Relaxed structures: amorphous SiO2/HfO2 with an oxide layer of 50% Gd and 50% Mg

Each slab has the added oxide between SiO2 below and HfO2 above. Learned potentials melted, quenched and relaxed it. DFT then relaxed only its middle, for up to 12 steps.

A slab (Gd4Hf24Mg4O106Si24), relaxed in r2SCAN:
162
Lattice="10.5 0 0 0 10.5 0 0 0 28" pbc="T T F"
O 4.016 4.548 5.008
O 1.372 5.433 5.127
O 9.2 5.596 5.079
O 5.059 8.904 5.088
O 6.581 5.103 5.214
O 3.246 7.139 5.187
O 7.426 7.683 5.253
O 7.062 10.428 5.326
O 5.934 2.507 5.371
O 8.515 2.015 5.474
O 2.529 9.743 5.466
O 0.161 3.307 5.647
Si 2.9 5.617 5.595
Si 5.436 4.038 5.679
Si 7.759 6.128 5.662
O 0.315 0.647 5.777
Si 0.003 4.905 5.8
Si 3.629 8.592 5.759
Si 6.535 8.962 5.754
Si 7.073 1.446 5.905
Si 9.963 1.967 6.177
Si 1.467 10.311 6.55
O 2.956 5.472 7.22
O 5.168 4.098 7.294
O 7.894 6.068 7.273
O 0.84 8.974 7.269
O 10.377 5.223 7.399
O 3.792 8.636 7.395
O 6.391 8.9 7.393
O 7.075 1.338 7.523
O 2.117 0.875 7.624
O 9.82 1.981 7.797
O 5.305 6.587 7.754
Si 4.356 5.309 8.018
O 4.625 1.343 8.103
Si 5.158 8.145 8.136
Si 9.157 5.873 8.252
Si 10.371 8.804 8.551
O 9.582 7.416 8.656
O 9.325 10.039 8.669
Si 3.173 1.162 8.796
Si 6.093 1.537 8.811
Si 9.539 1.1 9.105
O 2.764 2.531 9.544
O 4.41 5.022 9.619
O 8.79 5.136 9.633
O 6.058 2.946 9.672
O 4.898 8.302 9.706
O 0.906 8.905 9.769
O 8.369 1.775 9.935
O 3.296 10.461 9.897
O 6.204 0.377 9.951
O 0.382 1.139 10.047
Si 5.216 3.991 10.613
Si 3.979 9.23 10.677
Si 2.547 3.071 11.073
Gd 8.394 3.595 11.105
O 1.541 4.272 11.22
Si 1.18 8.634 11.307
O 2.793 8.423 11.448
Si 6.433 10.426 11.483
Si 0.607 1.119 11.642
O 4.078 3.367 11.591
O 6.365 4.507 11.643
O 7.764 9.538 11.726
O 0.336 7.393 11.813
O 5.034 9.636 11.832
O 2.032 1.792 11.979
Gd 8.413 7.313 12.016
O 0.718 10.01 12.152
Mg 0.766 5.58 12.3
O 9.835 1.739 12.412
O 6.457 1.129 12.634
O 9.297 5.18 12.629
O 6.399 6.987 12.899
Gd 9.069 10.387 13.529
Mg 6.07 5.078 13.571
O 9.078 8.197 13.837
Si 6.149 0.841 14.259
O 1.038 5.537 14.278
Hf 5.423 7.835 14.336
O 5.594 9.855 14.422
O 3.345 8.187 14.505
Hf 9.454 4.83 14.628
O 4.471 5.925 14.595
O 7.549 4.279 14.651
O 7.665 0.945 14.893
O 0.342 0.113 14.95
O 5.368 1.995 15.102
Hf 2.148 9.69 15.084
O 2.658 1.314 15.278
Hf 2.597 6.31 15.295
O 9.906 3.092 15.354
O 6.906 7.315 15.56
Mg 9.689 7.763 15.6
O 1.116 7.982 15.705
Hf 0.703 1.795 16.04
Gd 7.529 2.629 16.332
Hf 3.841 2.602 16.439
O 2.606 4.308 16.399
O 9.408 5.846 16.388
O 5.585 3.794 16.946
Si 7.138 7.961 17.027
O 8.647 8.718 17.006
O 2.348 9.788 16.991
O 5.84 8.927 17.137
O 9.834 1.238 17.309
O 2.828 6.677 17.325
O 1.981 2.118 17.633
Mg 1.469 8.132 17.728
O 4.333 1.293 17.898
O 7.315 1.04 17.952
O 7.156 6.652 18.06
Hf 2.135 5.095 18.314
Hf 5.885 5.055 18.406
Hf 9.411 5.565 18.424
Hf 9.05 10.304 18.38
O 0.503 6.649 18.542
Hf 5.75 10.384 18.462
Hf 2.498 0.408 18.565
O 0.31 4.162 18.802
O 7.584 4.173 18.842
O 3.944 4.389 18.943
O 0.513 9.619 18.884
O 7.416 9.289 19.087
O 3.919 9.528 19.056
O 2.201 0.119 20.577
O 5.704 0.118 20.575
O 9.2 0.118 20.58
O 2.202 5.367 20.566
O 5.704 5.368 20.565
O 9.202 5.367 20.564
O 2.202 2.838 20.764
O 5.699 2.839 20.765
O 9.2 2.839 20.766
O 2.202 8.093 20.769
O 5.7 8.091 20.768
O 9.202 8.092 20.77
Hf 0.452 3.953 21.046
Hf 3.951 3.952 21.049
Hf 7.45 3.954 21.047
Hf 0.452 9.206 21.062
Hf 3.952 9.204 21.059
Hf 7.451 9.206 21.06
Hf 2.201 1.369 22.159
Hf 5.701 1.367 22.158
Hf 9.2 1.371 22.16
Hf 2.201 6.614 22.151
Hf 5.7 6.614 22.151
Hf 9.201 6.613 22.151
O 0.452 0.073 22.536
O 3.955 0.07 22.533
O 7.449 0.072 22.536
O 0.451 5.318 22.521
O 3.952 5.318 22.522
O 7.454 5.319 22.521
O 0.451 2.515 22.576
O 3.949 2.513 22.579
O 7.449 2.514 22.577
O 0.451 7.759 22.58
O 3.95 7.758 22.581
O 7.449 7.759 22.58

A slab (Gd4Hf24Mg4O106Si24), relaxed in r2SCAN:
162
Lattice="10.5 0 0 0 10.5 0 0 0 29" pbc="T T F"
O 4.233 2.712 5.426
O 6.726 3.791 5.356
O 1.91 1.123 5.815
O 9.252 4.657 5.852
Si 5.255 3.833 6.041
O 4.84 5.424 6.019
O 0.233 6.815 6.169
O 0.331 9.541 6.191
Si 3.357 1.663 6.342
Si 7.985 3.82 6.383
O 4.16 0.255 6.57
O 8.543 8.26 6.644
O 8.288 2.269 6.702
Si 10.364 5.351 6.807
Si 10.164 8.204 6.804
Si 1.011 0.326 6.917
O 1.026 4.237 6.95
O 6.202 9.382 7.043
O 4.175 7.852 7.176
Si 4.406 6.244 7.385
Si 4.647 9.438 7.423
O 10.489 1.35 7.622
O 2.946 2.609 7.623
O 5.408 3.419 7.637
Si 7.622 9.087 7.697
O 7.623 4.59 7.774
O 3.037 5.492 7.776
Si 8.918 1.454 7.94
Si 2.288 4.052 7.951
O 8.337 10.475 8.034
O 1.908 10.267 8.141
O 9.9 5.67 8.339
O 10.433 8.205 8.418
Si 6.268 4.406 8.627
O 5.475 5.844 8.594
O 4.267 9.809 8.964
O 7.386 8.302 9.082
O 8.599 2.178 9.338
Si 10.288 6.881 9.345
O 2.034 3.939 9.499
Si 2.802 10.42 9.541
O 2.752 1.446 10.101
O 6.623 3.82 10.068
Si 8.025 3.113 10.511
O 0.643 5.975 10.499
O 9.351 7.539 10.54
Si 8.011 8.494 10.552
Si 2.396 2.923 10.714
O 9.138 4.245 10.76
O 8.35 10.05 10.789
O 2.317 9.598 10.893
Si 0.117 4.537 11.336
O 0.895 3.086 11.415
O 7.748 2.093 11.718
O 3.472 3.511 11.699
O 7.01 7.851 11.67
Si 8.264 0.591 12.078
Mg 0.226 7.022 12.387
Si 2.332 9.312 12.541
O 9.674 0.652 12.822
O 0.067 5.118 12.83
O 1.894 7.813 12.813
O 7.72 5.443 12.96
Si 7.635 6.999 13.027
Mg 5.815 9.126 13.116
O 3.849 9.707 13.105
O 7.273 10.343 13.087
O 9.115 7.687 13.27
O 1.477 10.121 13.735
O 4.392 1.67 13.832
Gd 3.602 3.623 13.861
Mg 0.486 1.347 14.04
Mg 9.119 4.788 14.147
O 6.61 7.639 14.117
Si 4.217 0.262 14.483
Gd 8.955 9.581 14.512
O 1.531 2.826 14.646
O 5.414 9.845 14.975
O 5.199 3.89 15.448
O 7.872 4.181 15.517
O 9.846 0.863 15.58
O 2.572 4.88 15.558
O 3.126 0.342 15.747
Hf 1.81 9.085 15.669
O 10.312 4.596 15.769
Si 1.276 3.919 15.852
O 10.478 8.451 15.941
O 7.027 1.748 16.013
Si 6.6 3.301 16
O 3.241 7.872 16.157
Gd 6.063 8.107 16.2
O 7.857 9.496 16.468
O 7.906 6.723 16.651
Hf 8.592 1.028 17.095
Gd 3.909 4.661 17.295
Hf 8.726 4.928 17.282
O 1.583 3.343 17.39
O 6.639 3.751 17.619
Hf 9.084 8.121 17.629
O 2.035 9.592 17.636
O 5.102 6.595 17.693
Hf 3.466 0.761 17.823
O 4.38 2.505 17.817
O 10.165 6.372 17.772
O 4.773 9.656 17.838
O 9.368 2.809 17.86
O 9.764 10.034 18.013
Hf 3.419 7.902 18.249
O 2.544 6.067 18.416
O 7.132 1.018 18.806
O 7.25 8.242 18.825
O 1.957 1.171 19.043
Hf 0.484 2.741 19.087
O 7.903 5.395 19.095
Hf 5.869 2.686 19.197
Hf 6.272 6.346 19.349
Hf 6.132 9.836 19.349
Hf 0.754 9.918 19.326
Hf 0.835 6.443 19.364
O 2.008 8.206 19.645
O 5.064 4.571 19.705
O 10.009 8.1 19.691
O 4.738 0.972 19.765
O 0.046 4.573 19.77
O 4.844 8.067 19.837
O 10.097 1.105 19.89
O 0.773 2.838 21.421
O 6.023 2.84 21.42
O 0.771 6.328 21.422
O 6.022 6.33 21.422
O 0.769 9.829 21.418
O 6.019 9.834 21.417
O 3.496 2.83 21.621
O 8.744 2.832 21.615
O 3.493 6.328 21.622
O 8.743 6.331 21.618
O 3.491 9.826 21.615
O 8.742 9.832 21.609
Hf 4.605 1.078 21.902
Hf 9.857 1.082 21.901
Hf 4.61 4.58 21.909
Hf 9.86 4.581 21.905
Hf 4.605 8.078 21.904
Hf 9.856 8.081 21.901
Hf 2.021 2.828 23.008
Hf 7.271 2.83 23.005
Hf 2.02 6.325 23.01
Hf 7.271 6.331 23.007
Hf 2.018 9.824 23.006
Hf 7.27 9.83 23.001
O 0.723 1.082 23.375
O 3.163 1.073 23.428
O 5.974 1.084 23.374
O 8.415 1.078 23.426
O 0.726 4.58 23.383
O 3.169 4.576 23.434
O 5.977 4.583 23.384
O 8.419 4.579 23.428
O 0.723 8.078 23.377
O 3.164 8.078 23.432
O 5.975 8.085 23.376
O 8.416 8.084 23.427

A slab (Gd4Hf24Mg4O106Si24), relaxed in r2SCAN:
162
Lattice="10.5 0 0 0 10.5 0 0 0 29" pbc="T T F"
O 2.177 1.953 5.148
O 4.917 3.121 5.41
O 10.025 1.533 5.566
O 7.594 2.522 5.662
O 1.139 9.95 5.668
O 7.888 10.375 5.795
Si 1.027 1.058 5.926
Si 3.613 2.255 5.921
O 4.228 0.771 6.095
Si 8.544 1.323 6.21
Si 6.32 3.353 6.247
O 7.317 7.693 6.192
O 6.665 4.953 6.254
O 0.892 7.412 6.406
O 9.104 5.886 6.527
O 3.289 8.769 6.546
O 0.946 4.78 6.748
Si 1.653 8.799 6.715
Si 7.544 6.204 6.834
Si 7.343 9.203 6.795
Si 0.102 6.146 7.056
Si 4.272 9.977 7.064
O 3.107 3.1 7.221
O 5.803 9.532 7.186
O 1.308 1.248 7.531
O 6.145 2.661 7.725
Si 2.081 4.221 7.756
O 8.712 1.345 7.855
O 3.034 5.487 8.111
O 8.376 9.32 8.075
O 1.35 9.315 8.256
O 3.615 0.023 8.449
O 7.179 6.339 8.413
Si 2.012 0.276 8.643
O 10.498 6.438 8.636
Si 8.544 0.18 8.979
Si 6.059 3.132 9.234
O 1.272 4.151 9.228
O 5.139 4.43 9.209
O 5.024 6.934 9.341
O 7.63 3.45 9.513
Si 4.054 5.564 9.452
O 7.178 0.431 9.796
Si 0.43 5.435 9.851
Si 6.625 6.702 9.871
O 1.798 0.794 10.141
O 9.653 10.447 10.123
O 5.359 2.143 10.262
O 9.644 4.847 10.618
O 4.75 10.099 10.631
Si 5.89 0.685 10.778
Si 8.157 4.256 10.79
O 7.107 5.511 10.916
O 1.163 6.467 10.873
O 6.814 7.94 10.872
O 3.693 5.723 11.015
Gd 4.297 8.174 11.129
O 2.057 9.021 11.417
Si 1.85 0.193 11.64
O 10.02 8.32 11.715
Si 9.622 9.949 11.672
Si 1.048 7.723 11.876
O 8.103 3.228 12.018
O 0.365 0.273 12.341
O 6.22 0.791 12.329
O 8.266 9.885 12.489
O 2.884 0.98 12.554
Mg 7.981 7.885 12.55
O 4.758 7.629 13.115
O 1.53 7.377 13.329
Gd 4.653 5.314 13.521
Si 7.858 3.482 13.611
O 6.951 4.818 13.727
O 4.104 3.236 13.773
Si 3.291 1.822 13.916
Hf 7.049 0.312 14.021
O 6.916 2.314 14.286
O 9.231 3.477 14.407
O 8.42 7.691 14.446
O 4.455 0.995 14.711
Si 5.063 7.964 14.692
O 1.914 2.049 14.773
O 6.06 9.264 14.841
O 8.867 0.205 14.891
Mg 10.195 1.818 14.895
O 5.782 6.603 15.121
O 3.174 5.797 15.333
Hf 1.751 7.356 15.331
O 3.684 8.469 15.4
O 0.195 6.115 15.584
Gd 7.84 5.725 15.697
Hf 5.506 2.591 15.832
O 0.585 8.934 15.855
Hf 9.169 8.881 15.86
Mg 4.601 10.121 16.127
O 6.325 0.974 16.586
O 6.516 4.037 16.609
O 0.194 1.761 16.732
O 3.888 3.428 16.746
Hf 2.053 2.343 16.895
O 3.129 0.609 16.983
Hf 3.485 5.403 17.291
O 8.864 7.246 17.266
O 8.966 4.529 17.372
Hf 0.086 5.489 17.444
O 1.915 6.918 17.434
O 1.649 4.253 17.581
O 5.006 6.639 17.628
O 8.508 9.835 17.614
O 5.193 9.588 18.066
Mg 7.545 3.606 18.217
Hf 6.893 0.283 18.534
Gd 10.248 0.539 18.458
Hf 3.65 0.3 18.84
O 8.408 1.845 18.805
O 1.865 1.635 18.885
O 5.223 1.621 18.934
Hf 5.312 7.687 19.204
Hf 8.68 7.757 19.213
O 0.044 8.814 19.231
Hf 1.708 7.649 19.321
O 10.467 6.203 19.411
O 3.312 6.084 19.46
O 7.014 6.308 19.493
O 3.252 8.884 19.47
O 7.049 8.888 19.512
O 6.962 3.578 20.222
O 3.464 3.522 20.393
O 10.442 3.548 20.351
O 6.964 0.962 20.627
O 10.373 1.078 20.644
O 3.467 1.07 20.703
Hf 5.199 2.54 20.824
Hf 8.718 2.509 20.84
Hf 1.7 2.562 20.814
O 1.684 6.968 21.202
O 5.186 6.967 21.197
O 8.699 6.964 21.201
Hf 3.456 5.434 21.399
Hf 6.961 5.431 21.399
Hf 10.456 5.431 21.401
O 1.705 4.445 21.898
O 5.206 4.448 21.896
O 8.705 4.441 21.906
O 1.689 9.539 21.879
O 5.195 9.54 21.867
O 8.689 9.534 21.882
Hf 3.437 0.14 22.416
Hf 6.938 0.139 22.428
Hf 10.435 0.137 22.426
O 1.695 1.475 22.581
O 5.194 1.475 22.583
O 8.696 1.471 22.599
Hf 1.692 7.87 23.008
Hf 5.193 7.875 23.003
Hf 8.695 7.867 23.009
O 3.446 6.62 23.14
O 6.946 6.622 23.137
O 10.446 6.616 23.146
O 3.448 9.062 23.719
O 6.935 9.06 23.728
O 10.441 9.057 23.728

A slab (Gd4Hf24Mg4O106Si24), relaxed in r2SCAN:
162
Lattice="10.5 0 0 0 10.5 0 0 0 29" pbc="T T F"
O 7.251 0.693 5.438
O 4.544 0.043 5.521
O 0.292 7.362 5.469
O 1.915 9.595 5.593
O 9.718 9.804 5.554
O 3.735 7.748 5.663
O 5.562 2.706 5.911
O 0.119 4.393 5.886
Si 0.486 8.895 6.038
Si 3.477 9.357 6.044
Si 5.759 1.071 6.075
Si 8.717 0.44 6.17
O 9.642 1.796 6.168
O 4.323 5.068 6.168
Si 0.344 5.976 6.365
Si 3.5 6.407 6.625
Si 5.507 4.121 6.783
O 1.92 6.02 6.843
Si 10.071 3.192 6.88
O 6.832 5.11 6.915
O 9.479 6.137 7.295
O 8.721 3.647 7.645
O 8.28 10.356 7.641
O 5.866 0.78 7.671
O 0.529 8.757 7.672
O 3.595 9.379 7.672
Si 8.234 5.179 7.782
O 0.654 3.058 8.097
O 4.152 6.838 8.052
O 6.113 8.684 8.058
O 5.189 3.599 8.291
Si 6.819 10.139 8.324
Si 4.563 8.34 8.476
O 0.574 0.648 8.668
Si 0.458 9.596 9.044
Si 0.45 2.164 9.419
O 8.137 5.274 9.381
Si 5.442 3.416 9.935
O 9.584 9.324 9.933
O 7.068 10.115 9.925
O 4.477 8.165 10.013
O 9.561 2.804 10.11
O 1.542 9.101 10.088
O 7.017 3.108 10.229
Si 8.397 3.944 10.331
O 4.636 2.146 10.562
O 1.563 2.478 10.556
Si 8.184 9.262 10.767
O 5.07 4.636 10.991
O 7.942 7.641 10.966
O 3.648 10.329 11.192
Si 4.082 8.788 11.383
O 8.639 4.823 11.72
Si 4.17 1.21 11.802
Si 8.506 6.548 12.039
Si 1.884 2.963 12.11
O 2.91 7.98 12.108
Gd 0.761 8.686 12.065
O 5.584 8.787 12.11
O 10.133 6.755 12.222
O 8.437 9.986 12.175
O 2.826 4.327 12.263
Si 4.424 4.645 12.511
O 2.915 1.815 12.643
O 5.351 0.794 12.87
O 0.552 3.226 12.944
Mg 10.343 4.985 13.124
O 4.625 5.987 13.389
O 7.794 6.57 13.442
Si 5.608 9.761 13.392
O 5.146 3.474 13.469
O 0.199 10.165 13.741
Mg 3.35 7.38 13.86
Gd 8.613 0.575 14.013
O 4.342 9.06 14.189
O 1.422 7.907 14.259
Mg 6.294 6.282 14.525
O 6.745 9.864 14.546
Si 5.815 3.309 14.958
O 7.03 2.136 15.146
O 0.256 5.496 15.066
Si 1.075 6.849 15.435
O 6.449 4.652 15.522
Hf 0.898 9.84 15.54
O 2.742 10.484 15.772
O 9.915 0.717 15.929
O 2.641 6.625 15.972
O 4.842 2.674 16.171
O 6.075 7.411 16.186
Gd 4.994 9.325 16.162
O 0.275 7.879 16.456
Mg 10.206 4.311 16.581
Gd 3.028 1.678 17.154
Hf 6.761 1.953 17.207
O 0.99 2.866 17.389
O 8.623 3.016 17.377
O 1.077 0.121 17.706
O 5.149 0.542 17.687
O 8.049 0.5 17.829
O 1.037 5.462 17.794
O 8.549 5.578 17.763
O 8.383 8.088 17.834
Hf 9.975 1.476 17.875
Hf 6.772 6.787 17.886
O 4.826 5.736 17.956
Hf 3.017 6.707 17.952
O 3.986 8.467 18.045
Hf 10.086 7.041 18.349
O 6.419 3.177 18.795
O 1.556 7.812 18.78
O 3.184 3.162 18.976
O 6.355 8.376 19.149
Hf 1.306 4.09 19.253
Hf 8.352 4.201 19.254
Hf 4.806 4.336 19.346
Hf 8.139 9.538 19.287
Hf 4.871 9.812 19.349
Hf 1.156 9.626 19.413
O 10.05 3.064 19.473
O 9.967 0.417 19.722
O 9.905 8.476 19.708
O 3.002 0.113 19.769
O 6.659 5.535 19.77
O 2.975 5.578 19.766
O 9.992 5.588 19.849
O 6.54 0.302 19.92
O 1.271 4.389 21.446
O 4.77 4.387 21.444
O 8.268 4.39 21.447
O 1.272 9.64 21.443
O 4.769 9.636 21.445
O 8.268 9.639 21.442
O 1.271 1.666 21.639
O 4.77 1.663 21.639
O 8.269 1.666 21.638
O 1.269 6.915 21.637
O 4.77 6.912 21.639
O 8.269 6.914 21.638
Hf 3.019 0.549 21.93
Hf 6.519 0.549 21.929
Hf 10.019 0.552 21.925
Hf 3.018 5.798 21.927
Hf 6.518 5.798 21.93
Hf 10.018 5.8 21.93
Hf 1.271 3.135 23.03
Hf 4.77 3.134 23.027
Hf 8.27 3.134 23.029
Hf 1.271 8.385 23.026
Hf 4.77 8.382 23.028
Hf 8.27 8.385 23.025
O 3.02 4.426 23.4
O 6.517 4.425 23.402
O 10.019 4.428 23.402
O 3.019 9.675 23.401
O 6.52 9.676 23.401
O 10.019 9.678 23.395
O 3.02 1.985 23.456
O 6.52 1.985 23.455
O 10.02 1.987 23.454
O 3.019 7.234 23.452
O 6.52 7.235 23.454
O 10.02 7.238 23.453

A slab (Gd4Hf24Mg4O106Si24), relaxed in r2SCAN:
162
Lattice="10.5 0 0 0 10.5 0 0 0 29" pbc="T T F"
O 6.674 5.241 5.388
O 9.338 4.465 5.529
O 5.724 2.921 5.633
O 8.583 6.984 5.618
O 5.652 0.36 5.762
O 3.814 4.537 5.843
O 0.932 2.723 5.905
O 0.122 8.522 5.86
O 7.84 9.416 5.856
Si 8.158 5.497 6.018
O 5.369 8.294 6.008
O 1.144 0.239 6.103
Si 5.435 4.437 6.087
O 3.397 1.702 6.196
O 3.029 6.829 6.224
Si 9.041 8.372 6.274
Si 5.002 1.686 6.378
Si 6.322 9.556 6.422
Si 0.051 3.935 6.483
Si 1.845 1.586 6.605
O 1.177 5.092 6.705
O 2.973 9.179 6.75
Si 1.333 9.261 6.707
Si 2.759 5.348 6.806
Si 4.019 7.942 6.84
O 5.596 4.886 7.649
O 8.157 5.403 7.645
O 5.412 1.902 7.924
O 9.838 3.473 7.877
O 8.956 8.503 7.896
O 6.14 9.698 8.04
O 1.737 1.59 8.225
O 4.577 7.365 8.277
O 0.969 8.95 8.263
O 3.217 5.222 8.389
Si 8.679 4.283 8.696
Si 4.744 5.787 8.702
Si 9.995 9.21 8.908
O 9.903 0.354 8.958
O 7.448 3.324 9.154
Si 6.202 2.276 9.316
Si 0.769 1.196 9.458
Si 5.99 9.882 9.66
O 6.667 0.849 9.94
O 9.31 5.102 9.91
O 5.252 5.612 10.227
O 0.255 2.499 10.287
O 9.652 8.557 10.335
O 6.901 8.686 10.332
O 4.458 10.001 10.288
O 1.787 0.322 10.367
O 5.306 3.037 10.471
Si 2.978 9.933 11.056
Si 8.261 8.292 11.155
O 2.51 8.417 11.221
Si 5.702 4.415 11.265
Si 8.712 5.18 11.401
Si 0.611 3.313 11.649
O 7.296 4.452 11.553
O 1.9 4.222 11.664
O 8.385 6.742 11.696
O 9.772 4.209 12.219
O 8.298 9.262 12.415
O 2.839 0.018 12.661
O 0.649 2.154 12.821
O 5.161 4.593 12.797
Gd 1.746 8.359 13.222
Gd 2.89 4.741 13.538
Mg 9.51 2.589 13.909
O 10.25 7.655 13.903
Hf 1.883 1.133 14.116
Hf 9.16 9.387 14.125
O 8.587 0.833 14.241
O 2.839 6.852 14.15
O 7.71 3.308 14.264
O 0.583 10.06 14.539
O 3.204 2.557 14.56
Hf 6.342 4.735 14.682
O 0.863 4.74 14.801
O 5.791 6.92 15.162
O 5.404 0.349 15.309
Hf 7.086 1.509 15.35
O 4.381 4.822 15.306
O 0.487 2.251 15.432
O 7.995 8.518 15.403
O 7.903 5.864 15.628
Gd 10.101 6.393 15.707
Mg 3.954 6.803 15.714
O 2.698 0.044 15.803
O 6.071 3.171 16.014
Si 7.113 7.306 15.987
Si 0.786 3.707 16.084
Hf 4.088 3.093 16.328
Si 4.237 10.424 16.358
Mg 0.842 9.866 16.66
O 2.26 3.815 16.813
O 7.889 1.05 17.002
O 10.235 4.384 17.114
O 10.447 8.081 17.108
O 4.35 8.959 17.052
O 2.949 6.673 17.35
O 4.348 1.164 17.491
O 7.01 7.587 17.567
O 10.484 0.577 17.955
O 4.538 4.27 17.975
Hf 2.653 5.025 18.619
Hf 3.475 8.087 18.712
Hf 8.624 0.81 18.803
O 1.786 9.047 18.858
O 1.016 6.074 19.131
Hf 0.114 7.875 19.093
O 6.897 2.299 19.169
O 1.667 3.385 19.242
Mg 10.372 4.277 19.205
O 6.928 9.992 19.218
Hf 5.427 0.802 19.309
Hf 5.869 4.011 19.404
Gd 1.324 1.313 19.47
O 6.556 5.868 19.546
Hf 7.306 7.65 19.505
O 9.564 2.424 19.738
O 9.043 6.61 19.657
O 3.804 6.292 19.764
O 9.323 9.43 19.752
O 4.205 9.716 19.774
O 4.372 2.553 19.867
O 0.205 0.879 21.394
O 5.453 0.87 21.39
O 0.198 4.387 21.391
O 5.447 4.373 21.385
O 0.206 7.893 21.402
O 5.455 7.869 21.393
O 2.924 0.877 21.587
O 8.174 0.877 21.59
O 2.918 4.376 21.578
O 8.17 4.383 21.585
O 2.924 7.879 21.59
O 8.176 7.881 21.597
Hf 4.034 2.627 21.867
Hf 9.284 2.632 21.871
Hf 4.038 6.126 21.868
Hf 9.288 6.131 21.881
Hf 4.04 9.627 21.873
Hf 9.292 9.632 21.885
Hf 1.451 0.88 22.979
Hf 6.7 0.875 22.978
Hf 1.45 4.38 22.974
Hf 6.696 4.376 22.973
Hf 1.456 7.881 22.985
Hf 6.701 7.874 22.981
O 0.15 2.639 23.345
O 5.399 2.627 23.343
O 5.403 6.119 23.346
O 2.594 2.631 23.396
O 7.841 2.628 23.396
O 0.157 6.136 23.355
O 2.6 6.126 23.396
O 7.846 6.125 23.405
O 0.156 9.639 23.365
O 2.599 9.632 23.402
O 5.404 9.623 23.351
O 7.846 9.628 23.407

A slab (Gd4Hf24Mg4O106Si24), relaxed in r2SCAN:
162
Lattice="10.5 0 0 0 10.5 0 0 0 29" pbc="T T F"
O 9.456 5.36 5.435
O 4.896 7.964 5.431
O 6.75 5.894 5.456
O 4.37 0.25 5.731
O 0.571 7.324 5.731
O 1.628 4.806 5.817
O 2.514 9.02 5.832
O 4.18 5.397 5.889
Si 5.356 6.507 6.05
O 6.089 2.103 6.198
O 3.513 2.834 6.176
Si 0.357 5.767 6.17
Si 4.083 9.208 6.155
O 0.042 10.028 6.185
Si 8.049 5.33 6.262
Si 1.043 8.726 6.392
Si 4.574 1.642 6.549
Si 3.06 4.377 6.49
O 7.927 3.803 6.77
O 8.487 1.21 6.967
Si 7.349 2.369 7.178
Si 9.803 0.37 7.389
O 8.207 6.273 7.582
O 5.62 6.753 7.632
O 4.476 9.098 7.736
O 0.142 5.611 7.791
O 1.114 8.47 7.984
O 0.369 1.413 8.094
O 2.906 4.525 8.113
O 4.504 1.344 8.154
O 9.441 9.755 8.518
Si 4.758 7.742 8.57
O 6.78 2.412 8.714
Si 9.351 6.058 8.696
O 3.315 7.041 8.736
Si 0.017 8.71 9.142
Si 5.607 1.508 9.303
Si 3.159 5.502 9.406
O 9.544 7.452 9.465
Si 0.142 2.035 9.597
O 6.192 0.112 9.826
O 1.456 2.977 9.848
O 9.178 2.63 9.904
O 5.533 8.083 9.946
O 4.62 4.955 10.043
O 9.204 5.132 9.985
O 2.06 5.586 10.536
O 5.121 2.364 10.61
O 0.472 8.978 10.628
O 7.062 4.07 10.838
Si 6.223 9.29 10.786
Si 8.664 3.884 10.868
O 2.963 0.881 11.029
O 0.498 1.124 10.962
Si 5.458 3.983 11.037
Si 1.901 2.102 11.18
O 7.648 8.938 11.432
Mg 1.706 9.993 11.53
Mg 9.445 8.117 11.777
Mg 4.575 1.042 12.013
O 5.331 9.747 12.093
O 9.319 3.906 12.343
Gd 1.07 5.043 12.396
O 2.012 2.99 12.462
O 5.129 3.984 12.579
O 0.486 7.315 12.856
O 2.013 9.801 13.42
O 8.745 8.288 13.723
O 3.939 1.401 13.758
Gd 6.786 9.291 13.782
O 2.791 5.278 13.857
Si 2.804 0.402 14.338
Gd 4.314 3.598 14.497
O 8.02 5.806 14.454
Hf 0.773 8.223 14.531
Gd 8.732 3.853 14.804
O 0.387 4.921 14.788
Si 8.368 7.251 14.982
O 6.108 0.308 15.122
O 1.825 1.437 15.113
Si 1.9 5.326 15.238
O 0.128 9.965 15.315
O 3.551 9.934 15.437
O 6.446 3.287 15.453
O 2.045 7.031 15.609
O 7.05 7.982 15.645
O 9.837 2.042 15.835
O 9.796 7.391 15.795
Si 0.49 0.905 15.906
O 2.703 4.229 16.133
Si 4.937 10.477 16.146
O 4.556 1.205 17.195
O 5.274 9.339 17.237
O 8.332 3.793 17.316
Hf 6.488 2.783 17.371
O 0.938 0.963 17.48
O 7.887 1.287 17.624
O 4.62 3.678 17.558
O 8.023 6.422 17.596
O 0.997 6.171 17.688
O 4.556 6.707 17.692
Hf 2.846 2.693 17.835
Hf 9.847 7.518 17.844
O 0.982 3.415 17.852
Hf 2.59 7.524 17.908
Hf 6.496 7.808 17.921
Hf 9.741 2.383 17.995
O 0.858 8.73 18.044
O 8.382 8.901 18.115
Hf 4.654 5.15 19.047
O 3.126 9.134 18.959
O 6.424 4.006 19.079
Hf 8.092 5.087 19.104
Mg 1.382 10.344 19.13
Hf 4.622 10.418 19.106
Hf 7.862 0.03 19.173
Hf 1.014 4.915 19.214
O 2.896 4.012 19.319
O 2.952 1.284 19.418
O 9.692 1.038 19.538
O 6.207 1.263 19.537
O 9.705 3.87 19.465
O 6.27 9.181 19.455
O 2.733 6.454 19.57
O 6.343 6.477 19.556
O 9.787 6.471 19.594
O 1.05 0.058 21.214
O 4.56 0.058 21.215
O 8.051 0.056 21.218
O 1.05 5.308 21.214
O 4.557 5.309 21.216
O 8.05 5.305 21.218
O 1.049 2.581 21.407
O 4.552 2.583 21.408
O 8.049 2.581 21.414
O 1.052 7.833 21.406
O 4.554 7.833 21.41
O 8.052 7.832 21.412
Hf 2.802 1.469 21.698
Hf 6.301 1.466 21.703
Hf 9.799 1.466 21.701
Hf 2.802 6.719 21.698
Hf 6.303 6.716 21.702
Hf 9.801 6.717 21.7
Hf 1.051 4.053 22.796
Hf 4.552 4.052 22.798
Hf 8.05 4.052 22.801
Hf 1.053 9.303 22.796
Hf 4.555 9.303 22.799
Hf 8.053 9.302 22.801
O 2.803 0.095 23.166
O 6.302 0.092 23.177
O 9.802 0.094 23.173
O 2.799 2.905 23.222
O 6.298 2.902 23.228
O 9.802 2.904 23.225
O 2.8 5.345 23.168
O 6.301 5.343 23.175
O 9.8 5.345 23.172
O 2.802 8.155 23.223
O 6.303 8.151 23.227
O 9.805 8.154 23.224
